Relaxed structures from a DFT study of the reaction GeH4(g) + H* → GeH3* + H2(g) (exchange with a surface group; the molecule's Ge atom gives one of its own H atoms to the leaving group, and takes the surface's) at a surface Si atom that is rebonded to a step on H-covered Si(001)-2×1 with rebonded SB steps

They can include metastable forms and reference structures, such as a clean host or a free molecule. Learned potentials proposed many of the starting structures, and made any amorphous part.

A slab (GeH94Si204), relaxed in r2SCAN+rVV10 with the first 128 atoms held:
299
Lattice="15.3748 0 0 0 30.7495 0 0 0 30" pbc="T T F"
H 1.922 0.789 6
H 5.766 0.789 6
H 9.609 0.789 6
H 13.453 0.789 6
H 1.922 3.055 6
H 5.766 3.055 6
H 9.609 3.055 6
H 13.453 3.055 6
H 1.922 4.633 6
H 5.766 4.633 6
H 9.609 4.633 6
H 13.453 4.633 6
H 1.922 6.899 6
H 5.766 6.899 6
H 9.609 6.899 6
H 13.453 6.899 6
H 1.922 8.476 6
H 5.766 8.476 6
H 9.609 8.476 6
H 13.453 8.476 6
H 1.922 10.742 6
H 5.766 10.742 6
H 9.609 10.742 6
H 13.453 10.742 6
H 1.922 12.32 6
H 5.766 12.32 6
H 9.609 12.32 6
H 13.453 12.32 6
H 1.922 14.586 6
H 5.766 14.586 6
H 9.609 14.586 6
H 13.453 14.586 6
H 1.922 16.164 6
H 5.766 16.164 6
H 9.609 16.164 6
H 13.453 16.164 6
H 1.922 18.43 6
H 5.766 18.43 6
H 9.609 18.43 6
H 13.453 18.43 6
H 1.922 20.007 6
H 5.766 20.007 6
H 9.609 20.007 6
H 13.453 20.007 6
H 1.922 22.273 6
H 5.766 22.273 6
H 9.609 22.273 6
H 13.453 22.273 6
H 1.922 23.851 6
H 5.766 23.851 6
H 9.609 23.851 6
H 13.453 23.851 6
H 1.922 26.117 6
H 5.766 26.117 6
H 9.609 26.117 6
H 13.453 26.117 6
H 1.922 27.695 6
H 5.766 27.695 6
H 9.609 27.695 6
H 13.453 27.695 6
H 1.922 29.961 6
H 5.766 29.961 6
H 9.609 29.961 6
H 13.453 29.961 6
Si 1.922 1.922 6.968
Si 5.766 1.922 6.968
Si 9.609 1.922 6.968
Si 13.453 1.922 6.968
Si 1.922 5.766 6.968
Si 5.766 5.766 6.968
Si 9.609 5.766 6.968
Si 13.453 5.766 6.968
Si 1.922 9.609 6.968
Si 5.766 9.609 6.968
Si 9.609 9.609 6.968
Si 13.453 9.609 6.968
Si 1.922 13.453 6.968
Si 5.766 13.453 6.968
Si 9.609 13.453 6.968
Si 13.453 13.453 6.968
Si 1.922 17.297 6.968
Si 5.766 17.297 6.968
Si 9.609 17.297 6.968
Si 13.453 17.297 6.968
Si 1.922 21.14 6.968
Si 5.766 21.14 6.968
Si 9.609 21.14 6.968
Si 13.453 21.14 6.968
Si 1.922 24.984 6.968
Si 5.766 24.984 6.968
Si 9.609 24.984 6.968
Si 13.453 24.984 6.968
Si 1.922 28.828 6.968
Si 5.766 28.828 6.968
Si 9.609 28.828 6.968
Si 13.453 28.828 6.968
Si 0 1.922 8.327
Si 3.844 1.922 8.327
Si 7.687 1.922 8.327
Si 11.531 1.922 8.327
Si 0 5.766 8.327
Si 3.844 5.766 8.327
Si 7.687 5.766 8.327
Si 11.531 5.766 8.327
Si 0 9.609 8.327
Si 3.844 9.609 8.327
Si 7.687 9.609 8.327
Si 11.531 9.609 8.327
Si 0 13.453 8.327
Si 3.844 13.453 8.327
Si 7.687 13.453 8.327
Si 11.531 13.453 8.327
Si 0 17.297 8.327
Si 3.844 17.297 8.327
Si 7.687 17.297 8.327
Si 11.531 17.297 8.327
Si 0 21.14 8.327
Si 3.844 21.14 8.327
Si 7.687 21.14 8.327
Si 11.531 21.14 8.327
Si 0 24.984 8.327
Si 3.844 24.984 8.327
Si 7.687 24.984 8.327
Si 11.531 24.984 8.327
Si 0 28.828 8.327
Si 3.844 28.828 8.327
Si 7.687 28.828 8.327
Si 11.531 28.828 8.327
Si 0 3.844 9.63
Si 3.844 3.844 9.63
Si 7.688 3.844 9.63
Si 11.531 3.844 9.63
Si 3.862 11.527 9.614
Si 7.668 11.526 9.616
Si 11.551 11.526 9.615
Si 15.355 11.526 9.615
Si 3.863 26.911 9.616
Si 7.668 26.911 9.615
Si 11.551 26.911 9.616
Si 15.355 26.911 9.616
Si 3.868 15.38 9.668
Si 7.663 15.38 9.669
Si 11.557 15.38 9.668
Si 15.35 15.38 9.669
Si 3.876 19.218 9.711
Si 7.654 19.218 9.711
Si 11.564 19.218 9.711
Si 15.342 19.218 9.711
Si 3.868 23.057 9.669
Si 7.662 23.056 9.669
Si 11.556 23.057 9.669
Si 15.35 23.057 9.669
Si 3.846 7.718 9.795
Si 7.686 7.718 9.794
Si 11.533 7.718 9.795
Si 15.373 7.718 9.794
Si 3.846 30.719 9.795
Si 7.686 30.719 9.795
Si 11.533 30.719 9.794
Si 15.373 30.719 9.795
Si 1.922 3.844 10.944
Si 5.766 3.844 10.945
Si 9.609 3.844 10.945
Si 13.453 3.843 10.944
Si 1.922 11.497 10.869
Si 9.61 11.497 10.868
Si 1.922 26.939 10.869
Si 9.609 26.94 10.869
Si 5.764 11.581 10.955
Si 13.453 11.58 10.957
Si 1.922 15.38 10.953
Si 9.61 15.381 10.952
Si 1.922 19.218 11.006
Si 9.609 19.218 11.006
Si 1.922 23.056 10.953
Si 9.609 23.056 10.953
Si 5.766 26.857 10.958
Si 13.453 26.857 10.958
Si 5.765 15.428 11.072
Si 13.453 15.427 11.073
Si 5.766 23.009 11.073
Si 13.453 23.008 11.073
Si 1.922 7.758 11.234
Si 5.766 7.777 11.245
Si 9.609 7.757 11.235
Si 13.453 7.777 11.244
Si 5.765 19.218 11.174
Si 13.453 19.218 11.174
Si 1.922 30.679 11.234
Si 5.766 30.659 11.245
Si 9.61 30.679 11.234
Si 13.453 30.659 11.245
Si 1.923 13.393 12.162
Si 9.613 13.393 12.16
Si 1.922 25.043 12.161
Si 9.61 25.043 12.161
Si 5.763 13.47 12.336
Si 13.453 13.47 12.338
Si 1.922 17.269 12.304
Si 9.61 17.268 12.304
Si 1.922 21.167 12.304
Si 9.609 21.168 12.304
Si 5.766 24.966 12.338
Si 13.453 24.966 12.338
Si 1.922 2.01 12.429
Si 5.765 2.003 12.426
Si 9.61 2.009 12.428
Si 13.453 2.003 12.426
Si 1.922 5.678 12.428
Si 5.766 5.684 12.428
Si 9.609 5.678 12.43
Si 13.453 5.684 12.426
Si 1.923 9.849 12.525
Si 9.607 9.85 12.524
Si 1.922 28.588 12.525
Si 9.609 28.588 12.525
Si 5.767 9.881 12.555
Si 13.453 9.879 12.558
Si 5.766 17.272 12.555
Si 13.453 17.272 12.556
Si 5.765 21.164 12.556
Si 13.453 21.164 12.556
Si 5.765 28.557 12.559
Si 13.453 28.557 12.559
Si -0.001 2.638 13.642
Si 3.846 2.639 13.642
Si 7.686 2.637 13.641
Si 11.533 2.639 13.641
Si 3.845 5.05 13.642
Si 7.686 5.048 13.643
Si 11.533 5.05 13.642
Si 15.373 5.049 13.641
Si 0.063 13.133 13.567
Si 3.782 13.132 13.569
Si 7.75 13.135 13.56
Si 11.469 13.132 13.569
Si 0.063 25.303 13.567
Si 3.781 25.303 13.567
Si 7.75 25.303 13.566
Si 11.469 25.302 13.567
Si 0.024 10.634 13.736
Si 3.822 10.632 13.737
Si 7.71 10.634 13.743
Si 11.508 10.632 13.736
Si 0.024 27.802 13.736
Si 3.82 27.802 13.736
Si 7.711 27.802 13.737
Si 11.508 27.801 13.736
Si 0.116 17.18 13.804
Si 3.728 17.18 13.803
Si 7.803 17.18 13.803
Si 11.416 17.179 13.804
Si 0.116 21.256 13.804
Si 3.728 21.256 13.804
Si 7.803 21.256 13.804
Si 11.416 21.256 13.804
Si 0.712 15.067 14.9
Si 3.133 15.067 14.9
Si 8.398 15.065 14.899
Si 10.819 15.066 14.901
Si 0.712 23.369 14.9
Si 3.133 23.369 14.901
Si 8.399 23.369 14.9
Si 10.82 23.369 14.9
H 0 2.113 15.04
H 3.845 2.113 15.039
H 7.686 2.11 15.039
H 11.531 2.112 15.039
H 0 5.575 15.039
H 3.844 5.577 15.04
H 7.687 5.569 15.043
H 11.533 5.576 15.04
Si 0.714 19.218 14.981
Si 3.129 19.218 14.98
Si 8.402 19.218 14.98
Si 10.817 19.218 14.98
H 0.04 10.142 15.145
H 3.802 10.138 15.145
H 11.499 10.138 15.144
H 0.039 28.293 15.146
H 3.804 28.294 15.145
H 7.727 28.293 15.146
H 11.492 28.292 15.146
H 7.644 8.326 16.018
Ge 7.705 9.852 15.983
H 0.228 15.067 16.313
H 3.617 15.067 16.314
H 7.913 15.064 16.312
H 11.302 15.066 16.315
H 0.228 23.369 16.313
H 3.617 23.369 16.314
H 7.915 23.369 16.313
H 11.304 23.369 16.314
H 0.221 19.219 16.391
H 3.622 19.218 16.39
H 7.909 19.218 16.39
H 11.31 19.218 16.391
H 8.965 10.303 16.718
H 6.493 10.401 16.732
